Relaxed surfaces of SbNb3 (Pm-3n)

Miller indices refer to the conventional cell with roughly a = 5.3 Å. A slab's termination, or an adsorbate's site, needn't be the most stable one. Unless it was free, the lattice is the bulk crystal's, which may come from another functional.

A (100) slab (36 Nb and 12 Sb atoms), relaxed in r2SCAN:
48
Lattice="7.4685 0 0 0 7.4685 0 0 0 30.6231" pbc="T T F"
Nb 1.867 1.867 7.608
Sb 7.396 3.807 8.528
Sb 3.807 7.396 8.528
Nb 6.626 0.964 8.867
Nb 4.577 2.77 8.867
Nb 2.77 4.577 8.867
Nb 0.964 6.626 8.867
Nb 5.601 5.601 9.896
Nb 1.867 1.867 10.05
Nb 4.664 0.928 11.31
Nb 6.539 2.806 11.31
Nb 0.928 4.664 11.31
Nb 2.806 6.539 11.31
Sb 3.755 3.755 11.425
Sb 7.448 7.448 11.425
Nb 5.601 5.601 12.647
Nb 1.867 1.867 12.675
Nb 6.533 0.935 14.014
Nb 4.67 2.799 14.014
Sb 7.467 3.735 13.969
Nb 2.799 4.67 14.014
Nb 0.935 6.533 14.014
Sb 3.735 7.467 13.969
Nb 1.867 1.867 15.326
Nb 5.601 5.601 15.297
Nb 4.669 0.936 16.609
Nb 6.534 2.798 16.609
Nb 0.936 4.669 16.609
Nb 2.798 6.534 16.609
Sb 0.001 0.001 16.654
Sb 3.733 3.733 16.654
Nb 5.601 5.601 17.948
Nb 1.867 1.867 17.976
Sb 3.714 0.021 19.198
Sb 0.021 3.714 19.198
Nb 6.54 0.93 19.313
Nb 4.663 2.805 19.313
Nb 2.805 4.663 19.313
Nb 0.93 6.54 19.313
Nb 5.601 5.601 20.573
Nb 1.867 1.867 20.727
Nb 4.698 0.842 21.756
Nb 6.504 2.892 21.756
Nb 0.842 4.698 21.756
Nb 2.892 6.504 21.756
Sb 0.072 0.072 22.095
Sb 3.662 3.662 22.095
Nb 5.601 5.601 23.015

A (100) slab (18 Nb and 6 Sb atoms), relaxed in r2SCAN with the first 8 atoms held:
24
Lattice="5.281 0 0 0 5.281 0 0 0 29.3028" pbc="T T F"
Sb 0 0 12.671
Nb 2.641 1.32 12.671
Nb 2.641 3.961 12.671
Nb 0 2.641 13.991
Nb 1.32 0 15.312
Nb 3.961 0 15.312
Sb 2.641 2.641 15.312
Nb 0 2.641 16.632
Sb 0 0 7.288
Nb 2.641 1.371 7.589
Nb 2.641 3.91 7.589
Nb 0 2.641 8.55
Nb 1.316 0 10.01
Nb 3.965 0 10.01
Sb 2.641 2.641 10.11
Nb 0 2.641 11.33
Sb 0 0 17.907
Nb 2.641 1.33 17.981
Nb 2.641 3.951 17.981
Nb 0 2.641 19.289
Nb 1.264 0 20.515
Nb 4.017 0 20.515
Sb 2.641 2.641 20.689
Nb 0 2.641 21.758

A (110) slab (18 Nb and 6 Sb atoms), relaxed in r2SCAN with the first 8 atoms held:
24
Lattice="5.281 0 0 0 7.4685 0 0 0 25.0492" pbc="T T F"
Sb 2.641 0 11.124
Sb 0 3.734 11.124
Nb 2.641 4.668 12.058
Nb 0 6.535 12.058
Nb 1.32 1.867 12.991
Nb 3.961 1.867 12.991
Nb 0 4.668 13.925
Nb 2.641 6.535 13.925
Sb 0 0.066 7.482
Sb 2.641 3.669 7.482
Nb 2.641 0.795 8.302
Nb 0 2.939 8.302
Nb 1.32 5.601 9.311
Nb 3.961 5.601 9.311
Nb 0 1.01 10.204
Nb 2.641 2.724 10.204
Sb 0 0.019 14.793
Sb 2.641 3.715 14.793
Nb 2.641 0.989 16.005
Nb 0 2.745 16.005
Nb 1.32 5.601 16.586
Nb 3.961 5.601 16.586
Nb 0 0.71 17.501
Nb 2.641 3.024 17.501

A (211) slab (30 Nb and 10 Sb atoms), relaxed in r2SCAN:
40
Lattice="7.4685 0 0 0 9.147 0 0 0 24.4819" pbc="T T F"
Nb 2.708 3.873 7.682
Nb 4.76 8.446 7.682
Sb 7.4 2.975 7.849
Sb 0.069 7.549 7.849
Nb 2.081 0.578 7.974
Nb 5.387 5.152 7.974
Nb 4.534 2.332 8.55
Nb 2.934 6.905 8.55
Nb 6.493 0.732 9.508
Nb 0.976 5.305 9.508
Nb 1.872 2.251 10.022
Nb 5.597 6.824 10.022
Sb 3.725 4.571 10.215
Sb 3.743 9.145 10.215
Nb 6.533 3.825 10.598
Nb 0.936 8.398 10.598
Nb 4.696 2.275 11.679
Nb 2.772 6.848 11.679
Sb 0 1.525 12.241
Nb 1.804 3.811 12.241
Sb 0 6.098 12.241
Nb 5.665 8.385 12.241
Nb 2.772 0.774 12.802
Nb 4.696 5.348 12.802
Nb 6.533 3.798 13.883
Nb 0.936 8.371 13.883
Sb 3.725 3.051 14.267
Sb 3.743 7.625 14.267
Nb 5.597 0.798 14.46
Nb 1.872 5.372 14.46
Nb 0.976 2.317 14.974
Nb 6.493 6.891 14.974
Nb 2.934 0.717 15.932
Nb 4.534 5.291 15.932
Nb 5.387 2.471 16.508
Nb 2.081 7.044 16.508
Sb 0.069 0.074 16.632
Sb 7.4 4.647 16.632
Nb 2.708 3.75 16.8
Nb 4.76 8.323 16.8

A (210) slab (60 Nb and 20 Sb atoms), relaxed in r2SCAN:
80
Lattice="5.281 0 0 0 23.6175 0 0 0 26.5887" pbc="T T F"
Sb 0 23.544 7.401
Nb 0 4.88 8.276
Sb 2.641 15.285 8.342
Nb 0 16.592 8.265
Sb 2.641 3.551 8.373
Nb 2.641 0.326 8.527
Nb 2.641 6.487 8.646
Nb 2.641 12.225 8.679
Nb 2.641 18.229 8.661
Nb 1.388 21.283 8.697
Nb 3.893 21.283 8.697
Nb 1.417 9.509 8.756
Nb 3.864 9.509 8.756
Nb 0 2.388 9.148
Nb 0 14.226 9.266
Sb 0 7.176 9.799
Sb 0 18.917 9.771
Nb 0 11.81 10.219
Nb 0 0.021 10.332
Nb 2.641 1.757 10.809
Nb 1.322 4.731 10.864
Nb 3.959 4.731 10.864
Nb 2.641 13.564 10.879
Nb 1.322 16.5 10.896
Nb 3.959 16.5 10.896
Nb 2.641 19.483 10.917
Nb 2.641 7.69 10.953
Sb 2.641 22.451 11.002
Sb 2.641 10.66 11.072
Nb 0 21.249 11.505
Nb 0 9.457 11.561
Sb 0 2.382 12.071
Sb 0 14.145 12.136
Nb 0 7.099 12.74
Nb 0 18.899 12.722
Nb 1.309 0.012 13.248
Nb 3.972 0.012 13.248
Nb 2.641 2.964 13.232
Sb 2.641 5.904 13.294
Nb 1.309 11.797 13.341
Nb 3.972 11.797 13.341
Nb 2.641 14.77 13.276
Sb 2.641 17.713 13.294
Nb 2.641 20.656 13.313
Nb 2.641 8.845 13.356
Nb 0 4.71 13.849
Nb 0 16.527 13.866
Sb 0 9.427 14.517
Sb 0 21.281 14.453
Nb 0 2.352 15.027
Nb 0 14.178 15.083
Sb 2.641 1.148 15.517
Nb 2.641 4.119 15.635
Sb 2.641 12.975 15.587
Nb 1.322 7.077 15.724
Nb 3.959 7.077 15.724
Nb 2.641 15.943 15.671
Nb 1.322 18.926 15.693
Nb 3.959 18.926 15.693
Nb 2.641 21.862 15.71
Nb 2.641 10.052 15.78
Nb 0 11.788 16.256
Nb 0 -0.001 16.37
Sb 0 4.633 16.79
Sb 0 16.509 16.817
Nb 0 21.2 17.323
Nb 0 9.42 17.441
Nb 1.417 2.299 17.833
Nb 3.864 2.299 17.833
Nb 2.641 5.321 17.943
Nb 1.388 14.143 17.892
Nb 3.893 14.143 17.892
Nb 2.641 17.197 17.928
Nb 2.641 23.201 17.909
Nb 2.641 11.483 18.062
Sb 2.641 8.258 18.216
Sb 2.641 20.142 18.247
Nb 0 6.928 18.313
Nb 0 18.834 18.324
Sb 0 11.882 19.188

A (111) slab (48 Nb and 16 Sb atoms), relaxed in r2SCAN:
64
Lattice="7.4685 0 0 0 12.9358 0 0 0 26.976" pbc="T T F"
Nb 6.851 2.725 7.642
Nb 1.621 4.543 7.636
Nb 6.434 5.596 7.641
Sb 3.699 6.579 8.093
Sb 0.027 12.866 8.132
Nb 4.752 3.666 8.928
Nb 4.586 0.605 8.996
Nb 1.862 2.292 8.965
Nb 0.757 6.934 8.996
Nb 5.787 8.729 9.012
Nb 0.938 10.074 9.035
Sb 3.757 10.788 9.596
Sb 7.444 4.283 9.927
Nb 1.917 0.067 10.439
Nb 6.499 1.585 10.405
Nb 2.787 4.842 10.396
Nb 5.607 6.49 10.383
Nb 2.734 8.093 10.422
Nb 6.608 11.252 10.417
Sb 3.738 2.184 11.258
Sb 0.001 8.596 11.312
Nb 4.678 9.18 11.914
Nb 1.87 10.771 11.889
Nb 4.686 12.411 11.902
Nb 0.942 2.616 12.004
Nb 5.543 4.327 12.016
Nb 0.947 5.957 12.001
Sb 3.727 6.509 12.707
Sb 0.011 12.888 12.746
Nb 2.792 0.527 13.477
Nb 5.642 2.116 13.469
Nb 2.773 3.818 13.476
Nb 6.507 6.962 13.5
Nb 1.908 8.664 13.507
Nb 6.527 10.252 13.499
Sb 3.746 10.828 14.23
Sb 7.462 4.271 14.269
Nb 4.682 4.823 14.975
Nb 1.809 6.453 14.961
Nb 4.676 8.164 14.972
Nb 5.604 0.009 15.087
Nb 0.944 1.6 15.062
Nb 0.952 11.305 15.074
Sb 3.736 2.184 15.664
Sb 0.004 8.596 15.718
Nb 5.651 10.713 16.537
Nb 6.469 2.687 16.554
Nb 1.872 4.29 16.593
Nb 6.521 5.938 16.58
Nb 2.764 9.195 16.571
Nb 2.873 12.464 16.559
Sb 3.71 6.497 17.049
Sb 0.023 12.928 17.38
Nb 4.672 0.706 17.941
Nb 2.053 2.051 17.964
Nb 4.491 3.846 17.98
Nb 1.018 7.114 18.048
Nb 5.596 8.488 18.011
Nb 0.852 10.175 17.98
Sb 3.761 10.85 18.844
Sb 7.433 4.201 18.883
Nb 2.699 5.184 19.335
Nb 5.356 6.237 19.34
Nb 3.116 8.055 19.334

A (221) slab (72 Nb and 24 Sb atoms), relaxed in r2SCAN:
96
Lattice="11.8087 0 0 -4.7235 14.1705 0 0 0 25.3421" pbc="T T F"
Sb 1.191 0.361 7.449
Nb 5.8 13.083 7.617
Nb 8.272 6.019 7.687
Nb 8.22 0.543 8.101
Nb 5.897 7.649 8.123
Sb 2.493 4.738 8.216
Sb 0.048 11.779 8.253
Nb -0.384 4.577 8.448
Nb 5.68 4.809 8.369
Nb -2.857 11.717 8.377
Nb 3.263 11.86 8.375
Nb 10.537 1.508 8.82
Nb 8.16 8.628 8.855
Nb 3.487 0.268 9.138
Sb 5.878 1.965 9.112
Nb 8.322 3.877 9.141
Sb 3.517 9.031 9.125
Nb 5.954 10.949 9.146
Nb 1.112 7.316 9.191
Nb 1.135 2.375 9.593
Nb -1.235 9.446 9.647
Nb -1.734 6.262 9.909
Nb 4.226 6.255 10.004
Nb -4.134 13.317 10.029
Nb 1.843 13.33 9.983
Sb 7.146 6.307 10.273
Sb 4.763 13.386 10.255
Nb 3.532 3.124 10.483
Nb 1.144 10.189 10.472
Nb 1.174 5.361 10.828
Nb -1.231 12.453 10.825
Nb 8.267 1.777 10.887
Nb 5.906 8.854 10.893
Sb -1.177 3.553 10.98
Sb 8.262 10.62 10.974
Nb 5.905 3.925 11.32
Nb 3.521 11.011 11.323
Sb 2.393 0.792 11.781
Nb 5.323 0.775 11.799
Nb 11.28 0.828 11.79
Nb 2.958 7.847 11.8
Sb 0.032 7.861 11.799
Nb 8.939 7.91 11.782
Nb 8.284 4.66 12.268
Nb 5.914 11.748 12.251
Nb 1.25 3.334 12.621
Nb -1.128 10.418 12.596
Sb 3.562 5.116 12.678
Nb 5.852 6.901 12.746
Sb 1.161 12.204 12.664
Nb 3.474 13.985 12.721
Nb -1.191 5.571 13.091
Nb -3.561 12.659 13.074
Nb 4.124 2.374 13.544
Nb 1.766 9.473 13.542
Sb 4.691 9.459 13.543
Nb 9.975 2.321 13.552
Sb 7.054 2.357 13.561
Nb 7.594 9.41 13.56
Nb 1.203 6.309 14.019
Nb -1.181 13.395 14.022
Sb 8.27 6.699 14.368
Nb -1.182 8.466 14.449
Sb 5.901 13.766 14.362
Nb 1.18 1.372 14.455
Nb 5.954 4.867 14.517
Nb 3.55 11.958 14.514
Nb 5.915 0.025 14.859
Nb 3.579 7.13 14.871
Sb -0.04 3.934 15.087
Sb -2.422 11.013 15.069
Nb 8.857 4.002 15.313
Nb 0.497 11.064 15.338
Nb 2.88 3.989 15.359
Nb 6.458 11.057 15.433
Nb 8.312 0.774 15.749
Nb 5.958 7.873 15.695
Sb 3.569 1.184 16.23
Nb 5.96 2.881 16.204
Nb -1.231 6.37 16.196
Sb 1.207 8.288 16.217
Nb 3.611 10.003 16.151
Nb -3.598 13.443 16.201
Nb 10.719 1.641 16.522
Nb 8.372 8.692 16.487
Nb 5.107 12.742 16.894
Nb 1.46 5.459 16.967
Nb 7.581 5.603 16.965
Nb -0.957 12.51 16.973
Sb 4.676 5.54 17.089
Sb 2.23 12.581 17.126
Nb 1.227 2.606 17.241
Nb -1.173 9.67 17.219
Nb -1.077 4.237 17.725
Nb -3.548 11.3 17.655
Sb 8.256 2.788 17.893

A (321) slab (48 Nb and 16 Sb atoms), relaxed in r2SCAN with the first 24 atoms held:
64
Lattice="9.147 0 0 3.049 11.4083 0 0 0 26.0713" pbc="T T F"
Nb 8.385 5.093 11.271
Nb 6.86 7.945 11.271
Nb 2.287 1.222 11.624
Nb 3.811 6.926 11.624
Sb 4.574 9.779 11.624
Sb 9.147 9.779 11.624
Nb 8.385 0.204 11.977
Nb 6.86 3.056 11.977
Nb 5.336 1.019 12.683
Nb 3.811 3.871 12.683
Nb 0.762 2.852 13.036
Sb 1.525 5.704 13.036
Sb 6.098 5.704 13.036
Nb 2.287 8.556 13.036
Nb 8.385 7.538 13.389
Nb 6.86 10.39 13.389
Nb 5.336 8.353 14.094
Nb 3.811 11.205 14.094
Sb 3.049 1.63 14.447
Sb 7.623 1.63 14.447
Nb 8.385 4.482 14.447
Nb 9.909 10.186 14.447
Nb 5.336 3.463 14.8
Nb 3.811 6.315 14.8
Sb 10.562 10.593 7.432
Nb 8.518 1.882 7.662
Nb 5.111 1.1 7.905
Nb 3.862 3.864 8.027
Nb 9.72 4.45 8.433
Nb 2.304 1.955 8.579
Sb 7.596 6.47 8.726
Sb 3.032 6.58 8.757
Nb 6.879 3.499 8.862
Nb 8.52 9.219 8.907
Nb 5.339 8.447 9.224
Nb 3.82 11.276 9.203
Nb 6.842 0.685 9.832
Nb 11.453 9.2 9.905
Nb 6.92 10.965 10.074
Nb 5.326 5.275 10.165
Sb 4.564 2.439 10.338
Sb 9.159 2.437 10.342
Nb 2.253 4.287 10.492
Nb 9.895 7.149 10.557
Nb 2.308 4.245 15.51
Nb 9.941 7.133 15.587
Sb 3.048 8.99 15.722
Sb 7.605 8.984 15.731
Nb 5.285 0.44 15.865
Nb 6.868 6.155 15.905
Nb 0.752 2.203 16.127
Nb 5.354 10.81 16.356
Nb 8.344 0.158 16.854
Nb 6.974 2.94 16.918
Nb 3.807 2.117 17.174
Nb 5.278 7.905 17.224
Sb 9.208 4.817 17.323
Sb 4.605 4.919 17.312
Nb 9.89 9.482 17.485
Nb 2.504 6.982 17.638
Nb 8.311 7.511 18.027
Nb 7.133 10.158 18.238
Nb 3.761 9.547 18.372
Sb 6.08 0.804 18.642

A (310) slab (84 Nb and 28 Sb atoms), relaxed in r2SCAN:
112
Lattice="5.281 0 0 0 33.4002 0 0 0 26.4701" pbc="T T F"
Nb 1.4 30.913 7.767
Nb 3.881 30.913 7.767
Nb 2.641 17.318 7.895
Nb 2.641 0.226 7.988
Sb 2.641 3.272 8.005
Sb 2.641 20.177 7.966
Nb 0 4.565 8.093
Sb 0 11.555 8.114
Nb 0 21.444 8.102
Sb 0 28.364 8.26
Nb 2.641 6.139 8.696
Nb 0 18.894 8.695
Nb 0 2.107 8.799
Nb 2.641 22.996 8.766
Nb 1.388 9.148 9.122
Nb 3.893 9.148 9.122
Nb 2.641 11.778 9.272
Nb 1.397 25.987 9.3
Nb 3.884 25.987 9.3
Nb 0 16.447 9.449
Nb 0 32.982 9.418
Nb 2.641 28.78 9.501
Sb 2.641 14.998 9.611
Sb 0 6.67 9.891
Sb 0 23.5 9.948
Nb 0 13.733 10.167
Nb 2.641 18.018 10.223
Sb 2.641 31.737 10.151
Nb 2.641 1.246 10.319
Nb 0 30.47 10.444
Nb 1.323 4.138 10.7
Nb 3.958 4.138 10.7
Nb 1.322 20.926 10.681
Nb 3.959 20.926 10.681
Nb 0 11.255 11.038
Nb 2.641 7.066 11.1
Nb 2.641 23.85 11.19
Nb 0 28.003 11.279
Sb 0 1.639 11.632
Sb 2.641 9.995 11.558
Sb 0 18.423 11.55
Nb 2.641 12.91 11.751
Sb 2.641 26.78 11.78
Nb 0 8.751 11.916
Nb 0 25.484 12.053
Nb 2.641 29.636 12.147
Nb 1.328 15.842 12.19
Nb 3.953 15.842 12.19
Nb 1.31 32.551 12.534
Nb 3.971 32.551 12.534
Nb 2.641 2.098 12.843
Nb 0 6.255 12.814
Nb 2.641 18.821 12.755
Nb 0 22.964 12.852
Sb 0 13.367 13.082
Sb 2.641 5.01 13.235
Sb 2.641 21.71 13.235
Sb 0 30.054 13.388
Nb 2.641 7.922 13.627
Nb 0 20.457 13.618
Nb 0 3.765 13.656
Nb 2.641 24.599 13.715
Nb 1.31 10.869 13.936
Nb 3.971 10.869 13.936
Nb 2.641 13.784 14.323
Nb 1.328 27.578 14.28
Nb 3.953 27.578 14.28
Nb 0 17.936 14.417
Nb 0 1.269 14.554
Sb 2.641 16.64 14.69
Nb 2.641 30.51 14.719
Sb 0 8.381 14.838
Sb 2.641 0.025 14.912
Sb 0 24.997 14.92
Nb 0 15.417 15.191
Nb 2.641 19.57 15.28
Nb 2.641 2.954 15.37
Nb 0 32.166 15.432
Nb 1.323 5.882 15.77
Nb 3.958 5.882 15.77
Nb 1.322 22.494 15.789
Nb 3.959 22.494 15.789
Nb 0 12.95 16.026
Nb 2.641 8.775 16.151
Nb 2.641 25.402 16.247
Sb 2.641 11.683 16.319
Nb 0 29.687 16.303
Sb 0 19.921 16.522
Sb 0 3.35 16.579
Sb 2.641 28.422 16.859
Nb 2.641 14.64 16.969
Nb 0 26.973 17.021
Nb 0 10.438 17.052
Nb 1.397 17.434 17.17
Nb 3.884 17.434 17.17
Nb 2.641 31.642 17.198
Nb 1.388 0.872 17.348
Nb 3.893 0.872 17.348
Nb 0 7.913 17.671
Nb 2.641 20.424 17.705
Nb 2.641 3.881 17.774
Nb 0 24.526 17.775
Sb 0 15.056 18.21
Nb 0 5.455 18.377
Nb 0 21.976 18.368
Sb 0 31.865 18.356
Sb 2.641 6.748 18.465
Nb 2.641 9.794 18.482
Sb 2.641 23.243 18.504
Nb 2.641 26.102 18.575
Nb 1.4 12.507 18.703
Nb 3.881 12.507 18.703

A (321) slab (96 Nb and 32 Sb atoms), relaxed in r2SCAN:
128
Lattice="9.147 0 0 -3.049 22.8167 0 0 0 26.777" pbc="T T F"
Nb 5.014 20.707 7.62
Nb 6.954 0.595 7.776
Nb 2.357 21.535 8.231
Nb 3.759 1.444 8.299
Sb 1.405 3.167 8.321
Sb 6.081 3.35 8.351
Sb 4.468 14.665 8.358
Nb 0.666 0.114 8.575
Sb -0.017 14.723 8.559
Nb 2.357 5.954 8.68
Nb 5.366 17.366 8.67
Nb 3.924 11.849 8.802
Nb 8.239 5.263 8.866
Nb 2.126 16.656 8.877
Nb 6.983 7.901 9.02
Nb 0.754 19.292 8.967
Nb 3.69 8.673 9.544
Nb -2.43 20.121 9.476
Nb 5.432 6.014 9.581
Nb -0.769 17.38 9.632
Sb 1.485 10.595 9.705
Nb 8.388 1.958 9.827
Sb 6.143 10.562 9.827
Nb 3.796 19.11 9.763
Nb 0.849 7.583 9.861
Sb -0.019 21.945 9.874
Nb 2.276 13.446 9.953
Nb 3.795 3.901 10.115
Sb 4.541 21.948 10.11
Nb 5.341 1.009 10.184
Nb -0.868 12.526 10.232
Nb 6.829 15.361 10.258
Nb 0.777 4.711 10.836
Nb 2.315 1.803 10.854
Nb 5.314 13.245 10.891
Nb 3.741 16.106 10.887
Nb 6.902 3.668 11.243
Nb -0.726 9.347 11.164
Nb 2.224 20.717 11.289
Sb 3.086 6.495 11.355
Sb 7.667 6.506 11.371
Nb 0.789 15.06 11.356
Sb 1.504 17.91 11.361
Sb 6.013 17.952 11.364
Nb 5.356 8.334 11.568
Nb 3.79 11.212 11.592
Nb -0.807 19.73 11.639
Nb -2.274 22.599 11.632
Nb 2.325 9.174 12.265
Nb 0.763 12.082 12.258
Nb 6.816 0.68 12.397
Nb 5.348 20.555 12.424
Sb 0.023 2.428 12.646
Sb 4.531 2.484 12.646
Nb 5.353 5.3 12.626
Nb 6.853 11.013 12.66
Sb -1.543 13.856 12.711
Nb -0.826 16.713 12.661
Nb 0.773 22.429 12.692
Sb 3.073 13.837 12.764
Nb 2.279 4.249 13.023
Nb 0.788 7.15 13.002
Nb 5.33 15.663 13.038
Nb 3.748 18.563 13.065
Nb 8.448 5.069 13.712
Nb 6.866 7.968 13.739
Nb 2.261 16.481 13.775
Nb 0.77 19.383 13.754
Sb -0.024 9.795 14.013
Nb 2.276 1.202 14.085
Nb 3.875 6.918 14.116
Sb 4.592 9.775 14.066
Nb 5.343 12.619 14.117
Sb -1.482 21.148 14.131
Sb 3.026 21.204 14.131
Nb -2.304 18.332 14.151
Nb 8.429 0.135 14.38
Nb 6.848 3.077 14.353
Nb 2.286 11.55 14.519
Nb 0.724 14.457 14.512
Nb 5.323 1.033 15.145
Nb 3.856 3.901 15.138
Nb -0.741 12.42 15.185
Nb 6.84 15.298 15.209
Sb 1.545 5.722 15.416
Sb 6.183 5.68 15.413
Nb 2.26 8.572 15.421
Sb -0.037 17.137 15.422
Sb 4.529 17.126 15.406
Nb 0.825 2.915 15.488
Nb 5.294 19.964 15.534
Nb 3.775 14.285 15.613
Nb -0.692 7.526 15.89
Nb 6.882 10.386 15.886
Nb 2.272 18.921 15.941
Nb 0.735 21.829 15.923
Nb 5.367 8.27 16.519
Nb 3.917 11.105 16.545
Nb -2.292 22.623 16.593
Sb 7.655 1.683 16.667
Nb -0.746 19.731 16.662
Nb 0.773 10.185 16.824
Sb 3.068 1.687 16.903
Sb 6.053 13.069 16.95
Nb 2.2 16.048 16.916
Nb 8.4 4.521 17.014
Nb 3.808 21.673 16.95
Nb 3.818 6.251 17.145
Sb 1.564 13.036 17.072
Nb -0.641 14.959 17.233
Nb 6.765 17.617 17.196
Nb 5.479 3.511 17.301
Nb 2.295 4.34 17.81
Nb 5.213 15.731 17.757
Nb 0.923 6.976 17.9
Nb 3.957 18.369 17.911
Nb -0.875 11.783 17.975
Nb 6.83 6.266 18.107
Nb 0.692 17.677 18.097
Nb 5.432 0.701 18.203
Sb 3.066 8.909 18.218
Sb 7.728 8.966 18.419
Sb 6.115 20.282 18.426
Nb 0.692 2.097 18.546
Sb 1.644 20.464 18.456
Nb -0.71 22.187 18.478
Nb 8.291 0.219 19.001
Nb 7.182 2.925 19.157
